Relaxed point defects in Ca2SiO4 (Pnma)

Each is one defect in a periodic cell, named by the atoms that it adds and removes. Nearby atoms may have rearranged, and its site needn't be the most stable one. Unless it was free, the lattice is the bulk crystal's, which may come from another functional.

Si in place of one O atom (Ca32O63Si17, charge +1, atomic moments summing to 0.3 μB), loosely relaxed in r2SCAN:
112
Lattice="0 -6.7476 -10.1515 0 6.7476 -10.1515 11.2065 -6.7476 0" pbc="T T T"
Ca 3.411 -2.84 -18.512
Ca 8.786 -5.141 -17.787
Si 2.093 -0.47 -17.841
Ca 6.247 -3.184 -17.57
O 0.656 -1.374 -16.874
O 9.446 -7.095 -16.718
O 6.783 -5.101 -16.5
O 4.008 -3.174 -16.351
O 0.803 1.887 -16.337
O 5.867 -1.392 -16.195
O 3.254 -0.601 -16.229
Si 4.348 -1.735 -15.639
Ca 3.168 -5.121 -15.265
Ca 0.17 -3.327 -15.274
Ca 11.132 -6.671 -15.111
Ca 11.011 -3.287 -15.112
Ca 7.987 -1.553 -15.142
Si 6.765 -5.053 -14.88
O 5.225 -5.093 -14.276
O 7.535 -6.334 -14.201
O 7.414 -3.685 -14.24
O 10.205 -8.48 -13.969
O 4.406 -1.728 -14.015
O 1.884 -3.765 -13.722
O 1.784 0.436 -13.677
O 1.805 3.067 -13.651
O 10.734 -4.991 -13.625
Si 1.095 -5.05 -13.052
Si 1.059 1.75 -13.008
Ca 5.679 -6.73 -12.776
Ca 5.556 -0.025 -12.755
Ca 5.549 -3.38 -12.749
Ca 2.412 -1.675 -12.74
Ca 8.727 -5.021 -12.58
Si 10.119 -8.482 -12.342
Si 10.061 -1.635 -12.294
O 9.383 -9.779 -11.663
O 9.365 -7.155 -11.721
O 0.419 -1.73 -11.655
O 0.388 5.073 -11.681
O 9.328 -2.946 -11.638
O 9.359 -0.306 -11.615
O 6.171 -8.467 -11.445
O 1.078 -5.065 -11.42
O 6.651 -4.995 -11.436
O 1.025 1.702 -11.388
O 6.452 1.685 -11.396
O 3.754 -3.008 -11.186
O 6.015 -1.705 -11.228
O 3.776 -0.401 -11.23
O 3.987 -7.045 -11.132
O 3.826 3.842 -10.949
Si 4.785 -8.361 -10.573
Si 4.514 -1.702 -10.538
Ca 3.098 1.511 -10.282
Ca 11.109 -6.779 -10.203
Ca 3.198 -5.009 -10.205
Ca 11.196 -10.147 -10.107
Ca 8.032 -8.401 -10.138
Ca 11.161 -3.358 -10.11
Ca 8.008 -1.625 -10.093
Si 6.708 -4.969 -9.809
Si 6.582 1.745 -9.774
O 7.534 -10.534 -9.215
O 5.188 -4.92 -9.168
O 7.422 -6.291 -9.149
O 7.454 -3.67 -9.121
O 7.243 0.384 -9.118
O 5.229 -8.414 -9.003
O 5.109 1.943 -8.987
O 10.091 -8.44 -8.879
O 4.528 -1.643 -8.915
O 10.15 -1.61 -8.893
O 1.73 2.714 -8.781
O 1.707 0.164 -8.675
O 10.811 -11.866 -8.62
O 10.681 -5.164 -8.65
O 1.848 -3.894 -8.592
Si 0.987 1.483 -8.016
Si 1.052 -5.097 -7.783
Ca 5.489 -6.602 -7.675
Ca 8.727 -5.01 -7.55
Ca 5.606 -3.288 -7.622
Ca 2.387 -1.784 -7.623
Ca 5.492 0.099 -7.583
Si 10.009 -8.415 -7.255
Si 10.256 -1.576 -7.284
O 9.141 -9.681 -6.635
O 9.329 -7.074 -6.579
O 9.661 -2.937 -6.591
O 0.311 -1.733 -6.573
O 6.641 -4.998 -6.364
O 1.049 1.615 -6.397
O 3.783 -3 -6.101
O 6.011 -1.612 -6.071
O 3.703 -0.388 -6.113
Si 4.482 -1.669 -5.435
Ca 11.173 -6.732 -5.069
Ca 3.028 -4.991 -5.132
Ca 8.096 -1.683 -5.056
Si 6.638 -5.024 -4.743
O 5.096 -5.095 -4.14
O 7.342 -3.702 -4.064
O 7.396 -6.304 -4.037
O 10.037 -8.33 -3.767
O 4.484 -1.665 -3.809
O 10.789 -4.994 -3.576
O 1.806 0.361 -3.547
Ca 5.5 -3.413 -2.607
Ca 8.713 -5.017 -2.5
Ca 2.463 -1.632 -2.478
Ca 11.201 -6.745 -0.028

Si in place of one O atom (Ca32O63Si17, charge +5, atomic moments summing to 0.2 μB), loosely relaxed in r2SCAN:
112
Lattice="0 -6.7476 -10.1515 0 6.7476 -10.1515 11.2065 -6.7476 0" pbc="T T T"
Ca 2.437 -1.974 -18.141
Ca 8.677 -5.045 -17.882
Ca 5.597 -3.333 -17.799
O 9.384 -7.092 -16.93
O 6.704 -4.972 -16.533
O 1.294 1.554 -16.463
O 3.612 -2.959 -16.34
O 0.623 -1.152 -16.311
O 5.759 -1.483 -16.239
O 3.215 -0.382 -16.083
Si 1.641 0.044 -15.848
Si 4.291 -1.704 -15.57
Ca 3.17 -5.083 -15.324
Ca 7.969 -1.674 -15.239
Ca 0.162 -3.323 -15.121
Ca 10.9 -3.254 -14.99
Si 6.753 -5.016 -14.912
Ca 9.796 -6.571 -14.776
O 7.607 -6.308 -14.31
O 5.236 -5.116 -14.274
O 7.431 -3.692 -14.19
O 1.529 0.348 -14.207
O 9.944 -8.607 -13.996
O 4.366 -1.688 -13.972
O 1.709 2.991 -13.776
O 1.946 -3.776 -13.693
O 10.622 -4.946 -13.61
Si 0.979 1.665 -13.178
Si 1.181 -5.081 -13.046
Ca 5.679 -6.788 -12.75
Ca 5.5 -3.417 -12.743
Ca 5.635 -0.042 -12.741
Ca 2.439 -1.761 -12.637
Si 9.995 -8.512 -12.372
Ca 8.629 -4.866 -12.399
Si 10.14 -1.565 -12.236
O 9.318 -7.124 -11.809
O 0.345 -1.729 -11.814
O 0.48 5.129 -11.674
O 9.308 -9.797 -11.639
O 9.429 -2.893 -11.571
O 1.156 1.437 -11.608
O 9.448 -0.275 -11.501
O 6.613 1.656 -11.464
O 1.169 -5.095 -11.423
O 6.596 -5.053 -11.413
O 6.065 -1.728 -11.274
O 3.811 -0.385 -11.251
O 6.045 -8.45 -11.213
O 3.827 -7.105 -11.238
O 3.785 -2.987 -11.174
O 3.761 3.75 -11.213
Si 4.527 -8.435 -10.57
Si 4.571 -1.676 -10.569
Ca 3.26 -5.045 -10.263
Ca 0.007 -3.434 -10.348
Ca 3.188 1.618 -10.269
Ca 11.141 -6.823 -10.224
Ca 0.129 3.353 -10.239
Ca 8.022 -8.455 -10.137
Ca 0.126 -6.665 -10.103
Ca 7.989 -1.64 -10.137
Si 6.721 -5.036 -9.791
Si 6.643 1.704 -9.843
O 7.38 -10.475 -9.181
O 7.402 0.395 -9.183
O 7.455 -6.363 -9.132
O 5.213 -5.008 -9.13
O 7.509 -3.737 -9.146
O 5.145 1.719 -9.146
O 10.133 -8.623 -8.99
O 4.661 -1.626 -8.95
O 4.543 -8.415 -8.932
O 10.754 -5.077 -8.772
O 2.056 -3.782 -8.694
O 11 -1.641 -8.666
O 1.686 0.214 -8.664
O 1.865 2.803 -8.739
O 10.889 -11.657 -8.491
Si 1.028 1.575 -8.035
Ca 2.617 -1.633 -7.828
Ca 5.605 -6.698 -7.727
Si 0.92 -4.265 -7.689
Ca 5.645 -3.32 -7.694
Ca 8.843 -5.086 -7.623
Ca 5.649 0.069 -7.643
Si 10.125 -8.752 -7.39
Si 10.394 -1.53 -7.191
O 0.469 -2.741 -6.979
O 9.205 -9.834 -6.582
O 9.84 -7.341 -6.647
O 9.789 -2.92 -6.615
O 6.729 -5.045 -6.382
O 0.992 1.677 -6.408
O 3.814 -2.88 -6.256
O 6.069 -1.637 -6.153
O 3.808 -0.307 -6.173
Si 4.552 -1.602 -5.513
Ca 8.026 -2.054 -5.25
Ca 11.202 -6.653 -4.998
Ca 3.338 -4.517 -4.967
Si 6.74 -5.121 -4.755
O 7.473 -6.43 -4.106
O 5.217 -5.111 -4.106
O 7.463 -3.825 -4.063
O 4.55 -1.759 -3.896
O 10.075 -8.287 -3.721
O 1.856 0.356 -3.618
O 10.848 -5.007 -3.51
Ca 2.493 -1.628 -2.586
Ca 8.758 -5.093 -2.484
Ca 5.678 -3.391 -2.534

Si in place of one O atom (Ca32O63Si17, charge -1, atomic moments summing to 0.5 μB), loosely relaxed in r2SCAN:
112
Lattice="0 -6.7476 -10.1515 0 6.7476 -10.1515 11.2065 -6.7476 0" pbc="T T T"
Ca 11.185 -6.712 -20.247
Ca 8.785 -5.058 -17.687
Ca 5.796 -3.35 -17.735
Ca 2.493 -2.222 -17.509
O 9.417 -7.137 -16.744
O 0.413 -1.796 -16.69
O 6.692 -5.091 -16.459
O 0.834 1.923 -16.465
O 6.078 -1.612 -16.269
O 4.02 -3.182 -16.121
O 3.697 -0.571 -16.026
Si 4.635 -1.777 -15.498
Ca 0.041 0.036 -15.293
Ca 3.195 -5.13 -15.186
Ca 8.055 -1.634 -15.179
Ca 11.138 -3.29 -15.137
Si 6.73 -5.069 -14.836
O 7.494 -6.374 -14.192
O 7.467 -3.74 -14.206
O 5.229 -5.092 -14.136
O 10.143 -8.389 -13.981
O 4.721 -1.777 -13.879
O 10.794 -5.061 -13.713
O 1.797 -3.736 -13.729
O 1.845 0.404 -13.744
O 1.829 3.038 -13.711
Si 1.11 1.71 -13.066
Si 1.066 -5.045 -13.043
Ca 2.486 -1.656 -12.784
Ca 5.713 -6.793 -12.666
Ca 5.633 0.003 -12.701
Ca 8.805 -5.041 -12.64
Ca 5.719 -3.39 -12.624
Si 10.109 -8.395 -12.358
Si 10.101 -1.637 -12.296
O 9.358 -9.709 -11.717
O 9.38 -7.095 -11.665
O 0.431 -1.655 -11.723
O 0.42 5.113 -11.672
O 9.394 -2.974 -11.65
O 9.348 -0.341 -11.623
O 6.773 -5.079 -11.426
O 1.034 -5.02 -11.426
O 1.068 1.695 -11.437
O 6.651 1.678 -11.405
O 6.089 -8.515 -11.218
O 3.913 -7.123 -11.193
O 3.805 -2.926 -11.234
O 3.811 -0.325 -11.206
O 3.78 3.742 -11.19
O 6.069 -1.654 -11.145
Si 4.579 -8.475 -10.517
Si 4.537 -1.635 -10.529
Ca 3.211 -4.931 -10.354
Ca 11.142 -10.074 -10.194
Ca 11.198 -6.742 -10.178
Ca 3.176 1.684 -10.203
Ca 8.052 -8.419 -10.085
Ca 8.079 -1.687 -10.062
Ca 0.062 3.42 -10.14
Si 6.748 -5.053 -9.799
Si 6.714 1.679 -9.779
O 5.211 -4.951 -9.256
O 7.504 -10.523 -9.14
O 7.392 -6.389 -9.105
O 7.496 -3.752 -9.121
O 7.433 0.363 -9.102
O 5.202 1.712 -9.105
O 4.725 -8.59 -8.907
O 10.127 -8.379 -8.862
O 10.144 -1.72 -8.855
O 4.543 -1.65 -8.904
O 10.713 -11.707 -8.682
O 1.651 -3.486 -8.693
O 1.78 0.298 -8.651
O 1.841 2.87 -8.68
O 10.752 -5.073 -8.636
Si 2.349 -6.546 -8.432
Si 1.022 -4.835 -7.954
Si 1.057 1.607 -7.986
Ca 5.289 -6.705 -7.682
Ca 8.702 -5.089 -7.554
Ca 5.577 -3.372 -7.65
Ca 2.442 -1.658 -7.627
Ca 5.604 0.017 -7.606
Si 10.109 -8.396 -7.236
Si 10.118 -1.732 -7.234
O 9.339 -9.693 -6.58
O 9.393 -7.076 -6.554
O 9.336 -3.022 -6.571
O 0.411 -1.648 -6.556
O 6.568 -5.065 -6.366
O 1.074 1.698 -6.358
O 3.787 -2.988 -6.106
O 6.044 -1.683 -6.121
O 3.799 -0.36 -6.085
Si 4.534 -1.686 -5.442
Ca 3.101 -5.093 -5.252
Ca 11.204 -6.729 -5.061
Ca 11.109 -3.402 -5.03
Ca 8.052 -1.678 -5.038
Si 6.637 -5.056 -4.744
O 7.414 -6.342 -4.065
O 5.122 -5.082 -4.077
O 7.379 -3.74 -4.081
O 10.108 -8.352 -3.768
O 4.582 -1.676 -3.819
O 10.749 -5.072 -3.534
O 1.815 0.385 -3.535
Ca 5.559 -3.405 -2.565
Ca 8.711 -5.043 -2.491
Ca 2.477 -1.661 -2.536

Si in place of one Ca atom (Ca31O64Si17, charge +2), loosely relaxed in r2SCAN:
112
Lattice="0 -6.7476 -10.1515 0 6.7476 -10.1515 11.2065 -6.7476 0" pbc="T T T"
Ca 2.488 -1.756 -17.852
Ca 8.715 -5.064 -17.75
Ca 5.601 -3.374 -17.756
O 9.458 -7.034 -16.779
O 0.881 1.525 -16.752
O 0.503 -1.642 -16.733
O 6.674 -5.052 -16.492
O 3.762 -0.373 -16.3
O 3.751 -3.007 -16.233
O 6.026 -1.688 -16.228
Si 4.493 -1.68 -15.597
Ca 11.198 -6.738 -15.19
Ca 3.138 -5.093 -15.192
Ca 8.054 -1.673 -15.176
Si 6.724 -5.048 -14.866
O 7.488 -6.354 -14.215
O 5.202 -5.069 -14.208
O 7.454 -3.727 -14.192
O 10.147 -8.437 -13.984
O 4.513 -1.668 -13.971
O 10.763 -5.024 -13.709
O 1.819 0.413 -13.704
O 1.794 3.04 -13.721
O 1.757 -3.865 -13.45
Si 0.961 -5.216 -12.983
Si 1.074 1.723 -13.043
Ca 5.676 -6.774 -12.712
Ca 5.604 -3.362 -12.709
Ca 2.45 -1.69 -12.718
Ca 5.568 0.008 -12.694
Ca 8.761 -5.006 -12.609
Si 10.097 -8.4 -12.357
Si 10.274 -1.494 -12.1
O 9.344 -9.71 -11.701
O 9.382 -7.083 -11.687
O 0.407 -1.684 -11.687
O 9.507 -2.794 -11.505
O 6.651 -5.043 -11.422
O 6.639 1.669 -11.408
O 1.023 1.75 -11.417
O 0.777 -5.433 -11.324
O 6.061 -8.458 -11.185
O 3.837 -7.116 -11.214
O 3.795 -3.011 -11.18
O 6.059 -1.68 -11.172
O 3.776 -0.392 -11.173
O 9.736 -0.124 -11.249
O 3.783 3.75 -11.178
O 0.55 5.398 -11.244
Si 4.545 -8.437 -10.528
Si 4.534 -1.696 -10.514
Ca 11.125 -10.157 -10.269
Ca 3.18 -5.088 -10.319
Ca 0 -0.001 -10.155
Ca 3.152 1.673 -10.206
Ca 8.054 -8.424 -10.103
Ca 8.027 -1.664 -9.991
Ca 0.082 3.406 -10.041
Si 6.673 -5.056 -9.797
Si 6.663 1.685 -9.781
O 10.659 -12.148 -9.065
O 7.425 -10.503 -9.132
O 1.474 -6.623 -9.06
O 7.432 -6.359 -9.137
O 5.148 -5.072 -9.139
O 7.412 -3.74 -9.131
O 7.371 0.364 -9.094
O 5.146 1.707 -9.124
O 10.434 -1.316 -8.985
O 10.184 -8.501 -8.893
O 4.569 -8.42 -8.901
O 4.556 -1.709 -8.888
O 1.7 -3.954 -8.803
O 10.8 -5.068 -8.624
O 1.825 0.33 -8.624
O 1.862 2.958 -8.608
Si 0.934 -5.255 -8.207
Si 1.11 1.647 -7.953
Ca 2.446 -1.746 -7.701
Ca 5.64 -6.759 -7.616
Ca 8.758 -5.06 -7.593
Ca 5.603 -3.39 -7.601
Ca 5.531 0.022 -7.598
Si 10.133 -8.474 -7.267
Si 10.248 -1.534 -7.327
O 9.451 -2.886 -6.864
O 9.413 -9.792 -6.589
O 9.388 -7.164 -6.605
O 0.444 -1.727 -6.601
O 6.695 -5.083 -6.339
O 1.059 1.684 -6.326
O 3.754 -3.024 -6.118
O 6.005 -1.683 -6.103
O 3.72 -0.397 -6.096
Si 4.484 -1.703 -5.444
Ca 3.153 -5.078 -5.133
Ca 0.001 -3.375 -5.079
Ca 8.069 -1.659 -5.12
Ca 0.009 -0.014 -5.119
Ca 0.001 3.371 -5.08
Si 6.715 -5.071 -4.713
O 5.182 -5.063 -4.081
O 7.458 -3.745 -4.077
O 7.446 -6.379 -4.01
O 4.534 -1.7 -3.818
O 10.328 -8.276 -3.556
O 10.704 -5.109 -3.575
O 1.751 0.285 -3.53
Ca 5.607 -3.376 -2.555
Ca 2.493 -1.688 -2.56
Ca 8.719 -4.995 -2.458
Si 0.002 -0.001 -0.003
